KRbMg2Ag2Te4 (C222)

KRbMg2Ag2Te4 was modelled from RbMgAgTe2 (I-4m2; itself a constructed crystal) by replacing 50% of the Rb by K in an ordered pattern.

HSE06: hybrid DFT (our DFT code), gave the structure
r2SCAN: meta-GGA DFT (our DFT code), relaxed for itself
SevenNet-l3i5+D3(BJ): machine-learned potential, relaxed for itself

Computing times, on virtual CPUs of a shared AMD EPYC server
Method | k-points | One run
HSE06 (our DFT code) | 4×4×4 | 71 s on 4 CPUs
r2SCAN (our DFT code) | 4×4×4 | 83 s on 1 CPU
SCAN (VASP) | 4×4×4 | not given
TASK (GPAW) | 4×4×4 | not given
DD-RSH-CAM (our DFT code) | 2×2×2 | 74 s on 1 CPU
G0W0@PBE (VASP) | 2×2×2 | not given
evGW@r2SCAN (VASP) | 2×2×2 | not given
SevenNet-l3i5+D3(BJ) | n/a | under 1 s on 1 CPU
One run is the wall time to compute the 10-atom cell from scratch, at fixed geometry with those k-points, plus any analysis of its bands, orbitals and charges, which differs between methods. One run of DD-RSH-CAM (our DFT code) leaves out the run for its permittivity.

Spin-orbit coupling is left out of the properties listed below, though the crystal holds Te.

Property | HSE06 | r2SCAN | SevenNet-l3i5+D3(BJ)
Band gap (eV) | 2.24 | 1.99 | n/a
Formation energy (eV/atom) | −0.904 | −0.910 | −0.742
Volume per atom (Å³) | 32.01 | 31.72 | 30.15
Bulk modulus (GPa) | n/a | n/a | 24
Harmonic-mean electron mass (m_e) | n/a | 0.193 | n/a
Shear modulus (GPa) | n/a | n/a | 9

In HSE06 the gap is indirect. evGW@r2SCAN tends to overestimate gaps. The self-consistent evGW@r2SCAN in the program VASP gives a band gap of 2.89 eV. TASK in the program GPAW disagrees on the band gap, giving 3.14 eV. All-electron WC in the program FLEUR disagrees on the band gap, giving 1.32 eV.

At 0 K, HSE06 finds no imaginary vibration at the zone centre.

data_KRbMg2Ag2Te4
_symmetry_space_group_name_H-M 'C222'
_symmetry_Int_Tables_number 21
_cell_length_a 6.426
_cell_length_b 15.508
_cell_length_c 6.424
_cell_angle_alpha 90
_cell_angle_beta 90
_cell_angle_gamma 90
loop_
_atom_site_label
_atom_site_fract_x
_atom_site_fract_y
_atom_site_fract_z
Mg1 0.25 0.25 0.7496
K1 0 0 0
Rb1 0 0.5 0.5
Ag1 0.25 0.25 0.2506
Te1 0 0.3617 0
Te2 0 0.1379 0.5